Relaxed structures from a DFT study of Y in place of Zr paired with a vacancy of O at the 180° domain wall on (010) in polar orthorhombic (Pca21) ZrO2

They can include metastable forms and reference structures, such as a clean host or a free molecule. Learned potentials proposed many of the starting structures, and made any amorphous part.

The defect with the wall at one place (O175YZr87, charge +1), relaxed in r2SCAN+rVV10:
263
Lattice="5.0826 5.2714 0 -5.0826 5.2714 0 0.0003 -0.0006 55.8337" pbc="T T T"
O -1.294 1.538 0.077
O -3.836 6.322 0.081
O 1.246 6.322 0.081
O -1.294 6.809 0.077
Zr 0.006 2.631 1.279
Zr -2.528 5.238 1.28
Zr 2.554 5.238 1.28
Zr 0.006 7.902 1.279
O 1.28 1.617 2.542
O -1.276 3.661 2.545
O -3.819 4.218 2.544
O 1.264 4.217 2.544
O -1.26 6.262 2.539
O 3.822 6.262 2.539
O 1.28 6.888 2.542
O -1.276 8.932 2.545
Zr 2.524 2.646 3.825
Zr -0.011 5.243 3.825
Zr 2.524 7.918 3.825
Zr -0.011 10.514 3.825
O -1.248 1.554 5.006
O -3.791 6.342 5.01
O 1.292 6.343 5.01
O -1.249 6.826 5.006
O 1.369 3.747 5.155
O -1.172 4.151 5.158
O 3.911 4.151 5.159
O 1.369 9.019 5.155
Zr 0.076 2.522 6.295
Zr -2.462 5.38 6.295
Zr 2.621 5.38 6.295
Zr 0.076 7.793 6.295
O 1.816 1.889 7.325
O -0.726 6.019 7.326
O 4.357 6.019 7.326
O 1.816 7.16 7.325
O -0.772 3.398 7.918
O -3.314 4.511 7.918
O 1.768 4.511 7.918
O -0.772 8.669 7.918
Zr -2.52 2.783 8.97
Zr 2.562 2.783 8.97
Zr 0.022 5.127 8.971
Zr 0.022 10.399 8.971
O -1.233 1.436 9.982
O -3.774 6.476 9.983
O 1.308 6.476 9.983
O -1.233 6.708 9.982
O 1.313 3.847 10.338
O -1.228 4.066 10.338
O 3.854 4.066 10.338
O 1.313 9.118 10.338
Zr 0.034 2.484 11.336
Zr -2.506 5.431 11.335
Zr 2.576 5.431 11.335
Zr 0.034 7.756 11.336
O -0.687 0.715 12.349
O 1.855 1.931 12.349
O -0.687 5.986 12.349
O 1.855 7.203 12.349
O -0.678 3.348 13.036
O -3.22 4.571 13.036
O 1.863 4.571 13.036
O -0.678 8.62 13.036
Zr -2.499 2.798 14.027
Zr 2.584 2.798 14.027
Zr 0.043 5.123 14.028
Zr 0.043 10.394 14.027
O -1.226 1.436 15.048
O -3.767 6.488 15.048
O 1.315 6.488 15.048
O -1.225 6.707 15.048
O 1.327 3.843 15.402
O -1.214 4.081 15.402
O 3.868 4.081 15.402
O 1.327 9.115 15.402
Zr 0.034 2.499 16.394
Zr -2.507 5.427 16.392
Zr 2.576 5.427 16.392
Zr 0.034 7.771 16.394
O 1.769 1.875 17.475
O -0.773 6.053 17.475
O 4.31 6.053 17.474
O 1.769 7.146 17.475
O -0.698 3.396 18.056
O -3.24 4.532 18.055
O 1.843 4.532 18.055
O -0.698 8.668 18.056
Zr -2.433 2.759 19.067
Zr 2.65 2.759 19.067
Zr -4.971 5.174 19.066
Zr 0.112 5.175 19.066
O -1.155 1.533 20.233
O -3.696 6.404 20.231
O 1.387 6.404 20.231
O -1.155 6.805 20.234
O 1.343 3.729 20.379
O -1.2 4.21 20.375
O 3.883 4.21 20.376
O 1.343 9 20.379
Zr 0.029 2.627 21.535
Zr -2.506 5.318 21.535
Zr 2.576 5.318 21.535
Zr 0.029 7.899 21.535
O 1.301 1.623 22.842
O -1.241 6.333 22.843
O 3.842 6.333 22.842
O 1.301 6.895 22.841
O -1.178 3.663 22.853
O -3.718 4.294 22.856
O 1.365 4.294 22.857
O -1.178 8.934 22.854
Zr -2.481 2.657 24.081
Zr -5.016 5.309 24.082
Zr 0.066 5.309 24.081
Zr -2.482 7.928 24.083
O 1.308 3.739 25.314
O -1.234 4.235 25.308
O 3.847 4.235 25.31
O 1.308 9.011 25.311
O -1.366 1.563 25.466
O -3.906 6.41 25.462
O 1.177 6.41 25.462
O -1.366 6.837 25.468
Zr -0.045 2.778 26.562
Zr -2.581 5.199 26.562
Zr 2.5 5.2 26.56
Zr -0.041 8.05 26.559
O -1.772 3.425 27.628
O -4.31 4.556 27.632
O 0.775 4.552 27.635
O -1.759 8.706 27.639
O 0.782 1.916 28.222
O -1.756 6.066 28.223
O 3.323 6.065 28.225
O 0.785 7.191 28.218
Zr -0.013 0.175 29.236
Zr -0.001 5.455 29.239
Zr -2.545 7.802 29.235
Zr 2.536 7.802 29.241
O 1.27 3.872 30.294
O -1.276 4.109 30.28
O 3.794 4.113 30.315
O 1.26 9.146 30.292
O -3.854 6.511 30.63
O 1.235 6.506 30.633
O -1.314 6.754 30.649
O -1.313 1.473 30.652
Zr -0.003 2.819 31.599
Zr -2.565 5.167 31.597
Zr 2.521 5.164 31.623
Zr -0.017 8.108 31.627
O -1.789 3.414 32.643
O -4.362 4.607 32.661
O 0.718 4.576 32.651
O 3.301 3.426 32.757
O 0.681 1.945 33.346
O -1.86 6.028 33.328
O 0.722 7.22 33.297
O 3.229 5.998 33.368
Zr -0.048 0.187 34.333
Zr -0.079 5.454 34.265
Zr 2.548 7.825 34.263
Zr -2.608 7.783 34.351
O 1.223 3.905 35.341
O 1.246 9.152 35.256
O -1.317 4.143 35.376
O 1.211 6.557 35.626
O -1.33 1.527 35.69
O 3.762 4.091 35.676
O -3.871 6.496 35.705
O -1.323 6.784 35.723
Zr 0.119 8.056 36.617
Zr -0.021 2.83 36.739
Zr -2.583 5.161 36.742
Zr 2.413 5.317 36.653
O 0.754 9.74 37.648
O -1.78 3.419 37.791
O 0.821 4.533 37.767
O 0.718 7.17 38.346
O 0.817 1.947 38.353
O 3.179 5.944 38.355
O -1.785 6.194 38.358
Zr -0.056 5.398 39.45
Y -0.048 0.102 39.451
Zr 2.493 7.723 39.461
Zr -2.686 7.626 39.681
O 3.659 3.892 40.371
O -1.367 4.033 40.426
O 1.13 3.823 40.464
O 1.225 9.014 40.509
O 1.192 6.425 40.759
O 3.703 6.666 40.844
O -3.841 6.527 40.932
O -1.32 6.559 40.874
Zr 2.459 5.066 41.831
Zr -0.074 8.008 41.845
Zr -0.11 2.772 41.876
Zr -2.609 5.03 41.88
O -1.919 3.3 42.845
O 3.149 3.283 42.789
O 0.62 4.554 42.819
O 0.585 9.819 42.797
O 3.164 5.93 43.52
O 0.645 7.161 43.515
O 0.608 1.913 43.556
O -1.923 5.932 43.55
Zr -0.07 0.124 44.547
Zr -2.614 7.711 44.548
Zr -0.07 5.393 44.558
Zr 2.474 7.693 44.571
O 1.189 3.824 45.512
O -1.351 4.009 45.514
O 3.728 4.01 45.5
O 1.188 9.09 45.5
O -3.876 6.46 45.897
O 1.204 6.459 45.895
O -1.335 6.65 45.896
O 3.746 6.636 45.9
Zr -0.063 2.76 46.906
Zr -2.606 5.076 46.904
Zr 2.478 5.069 46.908
Zr -0.066 8.035 46.904
O -1.902 3.297 47.877
O 3.183 3.299 47.878
O 0.641 4.536 47.88
O 0.638 9.81 47.875
O 0.651 1.898 48.583
O -1.891 5.94 48.581
O 3.191 5.939 48.583
O 0.651 7.169 48.58
Zr -0.058 0.123 49.6
Zr -0.058 5.395 49.6
Zr -2.6 7.716 49.602
Zr 2.483 7.716 49.6
O 1.202 3.813 50.582
O -1.339 4.029 50.581
O 3.743 4.029 50.581
O 1.202 9.085 50.58
O -1.325 1.398 50.941
O -3.867 6.444 50.941
O 1.215 6.444 50.941
O -1.325 6.67 50.941
Zr -0.043 2.751 51.963
Zr -2.583 5.094 51.965
Zr 2.499 5.095 51.965
Zr -0.042 8.022 51.963
O -1.797 3.361 52.999
O 0.744 4.485 53
O -1.796 8.633 53
O 0.744 9.756 52.999
O 0.713 1.859 53.597
O -1.83 5.988 53.597
O 3.253 5.988 53.598
O 0.713 7.131 53.596
Zr -0.088 5.355 54.641
Zr 4.994 5.355 54.641
Zr -2.633 7.77 54.641
Zr 2.45 7.77 54.641
O 1.149 3.724 55.76
O -1.392 4.133 55.763
O 3.691 4.133 55.764
O 1.148 8.996 55.759

The defect with the wall at one place (O175YZr87, charge +1), relaxed in r2SCAN+rVV10:
263
Lattice="5.0826 5.2714 0 -5.0826 5.2714 0 0.0003 -0.0006 55.8337" pbc="T T T"
O -1.356 1.549 0.066
O -3.896 6.338 0.064
O 1.186 6.338 0.064
O -1.356 6.82 0.066
Zr -0.04 2.647 1.227
Zr -2.587 5.233 1.227
Zr 2.495 5.233 1.227
Zr -0.04 7.919 1.227
O 1.176 1.615 2.54
O -1.311 3.657 2.528
O -3.85 4.215 2.531
O 1.232 4.215 2.532
O -1.366 6.257 2.541
O 3.717 6.257 2.541
O 1.176 6.887 2.54
O -1.311 8.928 2.528
Zr 2.477 2.624 3.774
Zr -0.07 5.243 3.773
Zr 5.013 5.243 3.773
Zr 2.478 7.895 3.773
O -1.307 1.54 4.997
O -3.847 6.317 4.994
O 1.236 6.317 4.995
O -1.306 6.811 4.997
O -1.182 4.138 5.149
O 3.901 4.138 5.148
O 1.361 3.718 5.155
O 1.361 8.989 5.153
Zr 0.045 7.77 6.249
Zr 0.044 2.498 6.251
Zr -2.499 5.354 6.25
Zr 2.583 5.354 6.25
O 1.78 1.858 7.313
O -0.762 5.991 7.314
O 4.323 5.988 7.311
O 1.778 7.128 7.313
O -0.776 3.357 7.913
O -3.318 4.489 7.912
O 1.768 4.492 7.916
O -0.777 8.631 7.912
Zr -2.537 2.749 8.93
Zr 2.55 2.751 8.928
Zr 0.007 5.099 8.93
Zr 0.005 10.362 8.927
O -1.259 1.39 9.964
O -3.797 6.446 9.969
O 1.282 6.446 9.975
O -1.255 6.677 9.97
O 1.313 3.81 10.333
O -1.231 4.027 10.326
O 3.853 4.027 10.339
O 1.308 9.081 10.325
Zr 0.028 2.432 11.278
Zr -2.515 5.394 11.289
Zr 2.564 5.39 11.3
Zr 0.021 7.722 11.307
O -0.672 5.939 12.312
O 4.41 5.934 12.323
O -3.233 7.168 12.345
O 1.857 7.171 12.32
O -0.665 3.3 13.015
O 1.891 4.54 13.047
O -3.213 4.557 13.012
O -0.67 8.568 13.081
Zr 2.561 2.75 14.013
Zr -2.479 2.772 13.96
Zr 0.02 5.036 13.974
Zr 0.031 10.347 14.01
O -1.254 1.354 14.968
O 1.29 6.456 14.988
O -1.238 6.593 14.971
O -3.784 6.445 15.075
O 1.343 9.071 15.328
O 1.314 3.795 15.395
O -1.222 4.026 15.418
O -1.195 9.211 15.548
Zr 0.117 7.625 16.191
Zr -0.01 2.434 16.39
Zr -2.532 5.402 16.405
Zr 2.555 5.39 16.396
O 4.252 5.995 17.344
O 1.729 7.094 17.436
O 1.694 1.806 17.546
O -0.817 6.214 17.484
O -3.355 4.38 17.947
O -0.719 3.415 18.067
O 1.895 4.461 18.094
Zr -2.531 2.808 19.116
Zr 0.012 5.161 19.114
Y -5.004 5.284 19.142
Zr 2.399 2.75 19.257
O 1.311 6.481 20.103
O -1.221 6.746 20.074
O -1.269 1.55 20.201
O 3.779 4.007 20.331
O -3.747 6.57 20.266
O -1.261 4.149 20.438
O 1.226 3.895 20.516
O 1.327 9.117 20.496
Zr 2.568 5.452 21.507
Zr 0.024 7.788 21.492
Zr -0.02 2.535 21.579
Zr -2.501 5.441 21.575
O -0.706 6.014 22.491
O 4.372 5.986 22.488
O 1.824 7.21 22.501
O 1.807 1.955 22.558
O -0.753 8.665 23.143
O -0.787 3.409 23.194
O -3.289 4.578 23.199
O 1.791 4.589 23.173
Zr -2.577 2.814 24.234
Zr 2.53 2.832 24.228
Zr -0.011 5.153 24.234
Zr -0.016 10.417 24.229
O -1.268 1.453 25.178
O -3.812 6.512 25.2
O 1.273 6.515 25.196
O -1.264 6.725 25.181
O 1.251 3.891 25.56
O -1.29 4.082 25.569
O 3.799 4.086 25.56
O 1.246 9.153 25.566
Zr -0.016 2.507 26.584
Zr -2.557 5.461 26.587
Zr 2.53 5.462 26.591
Zr -0.018 7.777 26.592
O 1.818 1.97 27.559
O -0.726 6.004 27.559
O 4.357 6.005 27.558
O 1.817 7.238 27.559
O -0.737 3.373 28.256
O -3.281 4.594 28.254
O 1.803 4.595 28.255
O -0.742 8.649 28.255
Zr -2.561 2.821 29.282
Zr 2.519 2.82 29.282
Zr -0.022 5.145 29.281
Zr -0.021 10.418 29.282
O -1.277 1.457 30.261
O -3.818 6.509 30.261
O 1.264 6.509 30.26
O -1.277 6.729 30.26
O 1.247 3.87 30.618
O -1.294 4.096 30.619
O 3.789 4.096 30.619
O 1.247 9.142 30.617
Zr -0.032 2.518 31.647
Zr -2.574 5.446 31.648
Zr 2.508 5.446 31.648
Zr -0.032 7.79 31.646
O 1.723 1.908 32.68
O -0.818 6.056 32.68
O 4.265 6.056 32.68
O 1.723 7.18 32.679
O -0.787 3.412 33.276
O -3.327 4.551 33.276
O 1.755 4.551 33.276
O -0.787 8.683 33.275
Zr -2.521 2.77 34.325
Zr 2.562 2.77 34.325
Zr 0.018 5.188 34.325
Zr 0.018 10.459 34.325
O -1.214 1.548 35.441
O -3.755 6.407 35.443
O 1.328 6.407 35.443
O -1.213 6.82 35.441
O 1.222 3.734 35.59
O -1.318 4.221 35.593
O 3.764 4.221 35.593
O 1.222 9.005 35.59
Zr -0.074 2.644 36.799
Zr -2.621 5.306 36.8
Zr 2.462 5.306 36.8
Zr -0.074 7.915 36.799
O -3.898 4.283 38.049
O 1.185 4.283 38.05
O 1.215 1.614 38.06
O -1.355 3.656 38.053
O -1.327 6.325 38.062
O 3.756 6.325 38.062
O 1.214 6.885 38.06
O -1.355 8.927 38.054
Zr 2.499 2.623 39.346
Zr -0.048 5.305 39.346
Zr 5.034 5.305 39.346
Zr 2.499 7.894 39.346
O 1.191 3.721 40.523
O -1.349 4.201 40.526
O 3.734 4.201 40.526
O 1.191 8.992 40.523
O -1.419 1.526 40.672
O -3.96 6.396 40.673
O 1.122 6.396 40.673
O -1.419 6.798 40.672
Zr -0.128 2.752 41.816
Zr -2.672 5.166 41.816
Zr 2.41 5.166 41.816
Zr -0.128 8.024 41.816
O -1.866 3.387 42.843
O 3.217 3.387 42.843
O 0.676 4.527 42.843
O 0.676 9.799 42.843
O 0.73 1.876 43.433
O -1.811 6.037 43.434
O 3.271 6.037 43.434
O 0.73 7.148 43.433
Zr -0.065 0.149 44.493
Zr -0.066 5.42 44.493
Zr -2.606 7.763 44.492
Zr 2.476 7.763 44.492
O 1.189 3.839 45.501
O -1.351 4.071 45.501
O 3.731 4.071 45.501
O 1.189 9.11 45.5
O -1.353 1.429 45.855
O -3.894 6.481 45.855
O 1.188 6.481 45.855
O -1.353 6.701 45.855
Zr -0.074 2.791 46.859
Zr -2.616 5.117 46.858
Zr 2.467 5.117 46.858
Zr -0.074 8.063 46.859
O -1.893 3.344 47.867
O 3.19 3.344 47.867
O 0.649 4.562 47.867
O 0.649 9.833 47.868
O 0.645 1.928 48.555
O -1.896 5.977 48.555
O 3.187 5.977 48.555
O 0.645 7.199 48.555
Zr -0.075 0.154 49.551
Zr -0.075 5.425 49.551
Zr -2.616 7.749 49.55
Zr 2.467 7.749 49.55
O 1.194 3.841 50.568
O -1.347 4.06 50.567
O 3.736 4.06 50.567
O 1.194 9.112 50.568
O -1.355 1.433 50.921
O -3.896 6.468 50.921
O 1.186 6.468 50.921
O -1.355 6.704 50.921
Zr -0.062 2.777 51.918
Zr -2.604 5.121 51.916
Zr 2.478 5.121 51.916
Zr -0.062 8.048 51.918
O -1.801 3.398 52.991
O 0.741 4.499 52.991
O -1.801 8.67 52.991
O 0.741 9.77 52.991
O 0.676 1.883 53.579
O -1.865 6.013 53.577
O 3.218 6.014 53.577
O 0.676 7.154 53.578
Zr 2.415 2.516 54.593
Zr -0.13 5.375 54.592
Zr 4.953 5.375 54.592
Zr 2.415 7.788 54.592
O 1.136 3.744 55.754
O -1.406 4.143 55.75
O 3.677 4.143 55.751
O 1.136 9.015 55.754

The defect with the wall at one place (O175YZr87, charge +1), relaxed in r2SCAN+rVV10:
263
Lattice="5.0826 5.2714 0 -5.0826 5.2714 0 0.0003 -0.0006 55.8337" pbc="T T T"
O -1.264 1.563 0.057
O -3.805 6.353 0.057
O 1.277 6.353 0.057
O -1.264 6.834 0.057
Zr 0.036 2.663 1.242
Zr -2.505 5.253 1.242
Zr 2.578 5.253 1.242
Zr 0.036 7.934 1.242
O 1.272 1.637 2.533
O -1.248 3.676 2.527
O -3.79 4.241 2.527
O 1.293 4.241 2.527
O -1.269 6.279 2.532
O 3.813 6.279 2.532
O 1.272 6.909 2.533
O -1.248 8.947 2.527
Zr -2.543 2.657 3.793
Zr 2.539 2.657 3.793
Zr -0.002 5.26 3.793
Zr -0.002 10.532 3.793
O -1.247 1.567 4.999
O -3.788 6.351 5
O 1.295 6.351 5
O -1.247 6.838 4.999
O 1.395 3.751 5.148
O -1.147 4.166 5.148
O 3.936 4.166 5.148
O 1.395 9.023 5.148
Zr 0.087 2.532 6.272
Zr -2.454 5.385 6.272
Zr 2.628 5.385 6.272
Zr 0.087 7.804 6.272
O -0.723 0.755 7.321
O 1.818 1.892 7.321
O -0.723 6.027 7.321
O 1.819 7.163 7.321
O -0.76 3.398 7.915
O -3.301 4.52 7.914
O 1.782 4.52 7.914
O -0.76 8.67 7.914
Zr -2.514 2.788 8.953
Zr 2.569 2.788 8.953
Zr 0.028 5.131 8.953
Zr 0.028 10.403 8.953
O -1.235 1.438 9.984
O -3.776 6.481 9.984
O 1.306 6.481 9.984
O -1.235 6.71 9.984
O 1.322 3.849 10.339
O -1.22 4.071 10.339
O 3.863 4.071 10.338
O 1.322 9.12 10.338
Zr 0.035 2.487 11.325
Zr -2.506 5.433 11.325
Zr 2.576 5.432 11.325
Zr 0.035 7.759 11.325
O -0.684 0.714 12.349
O 1.857 1.935 12.349
O -0.684 5.985 12.349
O 1.857 7.206 12.349
O -0.676 3.342 13.048
O -3.218 4.578 13.048
O 1.864 4.578 13.048
O -0.677 8.614 13.048
Zr -2.511 2.804 14.023
Zr 2.571 2.804 14.024
Zr 0.03 5.116 14.023
Zr 0.03 10.388 14.023
O -1.246 1.42 15.042
O -3.786 6.501 15.042
O 1.296 6.501 15.042
O -1.244 6.692 15.042
O 1.316 3.862 15.426
O -1.226 4.061 15.424
O 3.857 4.06 15.423
O 1.315 9.131 15.423
Zr 0.025 2.484 16.384
Zr -2.516 5.437 16.383
Zr 2.568 5.438 16.382
Zr 0.025 7.754 16.38
O -0.688 0.715 17.414
O 1.854 1.936 17.417
O -0.689 5.988 17.417
O 1.85 7.205 17.415
O -0.664 3.337 18.12
O -3.211 4.582 18.116
O 1.877 4.587 18.125
O -0.672 8.614 18.117
Zr -2.507 2.799 19.082
Zr 2.579 2.808 19.08
Zr 0.04 5.124 19.084
Zr 0.035 10.382 19.08
O -1.246 1.415 20.115
O -3.782 6.498 20.118
O 1.293 6.497 20.127
O -1.239 6.71 20.114
O 1.329 3.85 20.498
O -1.218 4.069 20.478
O 3.869 4.069 20.504
O 1.32 9.116 20.473
Zr 0.031 2.474 21.428
Zr -2.511 5.43 21.433
Zr 2.568 5.424 21.465
Zr 0.017 7.772 21.463
O 1.804 1.911 22.543
O -0.73 6.026 22.502
O 4.354 6.023 22.53
O 1.792 7.174 22.505
O -0.668 3.389 23.123
O -3.245 4.571 23.109
O 1.892 4.579 23.209
O -0.711 8.639 23.231
Zr -2.424 2.779 24.078
Zr 0.046 5.131 24.129
Zr 2.59 2.744 24.174
Zr 0.074 10.388 24.172
O -1.189 1.435 25.217
O -1.181 6.7 25.239
O -3.73 6.398 25.328
O 1.325 6.463 25.277
O 1.336 9.001 25.347
O 1.288 3.757 25.492
O -1.253 4.135 25.458
O 3.932 4.085 25.784
Zr 0.153 7.754 26.472
Zr -0.021 2.523 26.579
Zr 2.516 5.37 26.597
Zr -2.519 5.316 26.657
O -3.756 4.097 27.803
O 3.81 6.413 27.814
O 1.303 1.569 27.895
O -1.018 3.773 27.94
O -1.25 6.567 27.888
O 1.281 6.755 27.885
O 1.822 4.2 28.064
Zr -2.437 2.62 29.193
Zr 0.106 5.293 29.219
Y -4.961 5.368 29.245
Zr -2.581 7.785 29.351
O 3.756 4.017 30.192
O 1.185 3.763 30.385
O -1.279 4.153 30.352
O 1.341 8.974 30.381
O -1.255 1.498 30.529
O 1.343 6.404 30.472
O -1.175 6.653 30.509
O -3.702 6.542 30.621
Zr 2.556 5.114 31.642
Zr -0.046 2.765 31.731
Zr -2.526 5.129 31.705
Zr 0.013 7.996 31.652
O -4.361 4.576 32.624
O -1.776 8.61 32.619
O -1.78 3.386 32.714
O 0.79 4.566 32.685
O 0.807 1.908 33.338
O -1.721 6.025 33.313
O 3.363 6.023 33.264
O 0.821 7.17 33.292
Zr 0.049 0.151 34.359
Zr 0.051 5.421 34.377
Zr 2.585 7.741 34.388
Zr -2.489 7.765 34.365
O -1.245 4.064 35.35
O 3.83 4.064 35.325
O 1.292 9.116 35.328
O 1.296 3.844 35.35
O -1.227 1.408 35.704
O -3.764 6.489 35.709
O 1.314 6.487 35.709
O -1.227 6.698 35.709
Zr 0.038 2.794 36.736
Zr -2.504 5.116 36.735
Zr 2.579 5.105 36.739
Zr 0.037 8.071 36.736
O -1.804 3.329 37.705
O -4.345 4.578 37.702
O 0.742 4.573 37.711
O -1.798 8.605 37.705
O 0.757 1.93 38.413
O -1.785 5.978 38.412
O 3.298 5.977 38.412
O 0.756 7.201 38.409
Zr 0.046 0.161 39.436
Zr 0.045 5.432 39.437
Zr -2.496 7.747 39.438
Zr 2.587 7.748 39.435
O 1.3 3.857 40.402
O -1.242 4.052 40.4
O 3.84 4.051 40.4
O 1.299 9.129 40.398
O -1.228 1.411 40.785
O -3.769 6.497 40.785
O 1.312 6.497 40.784
O -1.229 6.684 40.785
Zr 0.039 2.8 41.793
Zr -2.501 5.109 41.793
Zr 2.581 5.109 41.793
Zr 0.04 8.072 41.793
O -1.805 3.332 42.769
O -4.346 4.578 42.769
O 0.737 4.578 42.77
O -1.804 8.604 42.77
O 0.743 1.936 43.482
O -1.798 5.975 43.482
O 3.285 5.975 43.482
O 0.743 7.208 43.482
Zr 0.038 0.163 44.493
Zr 0.038 5.434 44.493
Zr -2.503 7.748 44.494
Zr 2.579 7.748 44.494
O 1.295 3.859 45.467
O -1.246 4.052 45.467
O 3.836 4.052 45.467
O 1.295 9.13 45.467
O -1.238 1.415 45.851
O -3.779 6.496 45.851
O 1.303 6.497 45.851
O -1.238 6.686 45.851
Zr 0.034 2.8 46.851
Zr -2.507 5.112 46.851
Zr 2.575 5.112 46.851
Zr 0.034 8.071 46.851
O -1.801 3.34 47.843
O -4.342 4.572 47.842
O 0.74 4.572 47.843
O -1.801 8.611 47.843
O 0.736 1.934 48.543
O -1.805 5.978 48.543
O 3.277 5.978 48.543
O 0.736 7.206 48.543
Zr 0.02 0.159 49.549
Zr 0.02 5.43 49.549
Zr -2.522 7.754 49.549
Zr 2.561 7.754 49.549
O 1.28 3.847 50.552
O -1.261 4.066 50.552
O 3.822 4.066 50.552
O 1.281 9.119 50.552
O -1.258 1.436 50.907
O -3.8 6.477 50.907
O 1.283 6.477 50.907
O -1.258 6.707 50.907
Zr 0.026 2.786 51.92
Zr -2.515 5.128 51.92
Zr 2.567 5.128 51.92
Zr 0.026 8.057 51.92
O -1.724 3.4 52.977
O -4.265 4.514 52.977
O 0.818 4.513 52.977
O -1.723 8.671 52.977
O 0.763 1.891 53.569
O -1.778 6.023 53.569
O 3.305 6.023 53.569
O 0.763 7.163 53.569
Zr -0.043 0.113 54.6
Zr -0.043 5.385 54.6
Zr -2.585 7.801 54.6
Zr 2.498 7.801 54.6
O 1.205 3.754 55.744
O -1.337 4.161 55.745
O 3.746 4.161 55.745
O 1.205 9.025 55.744
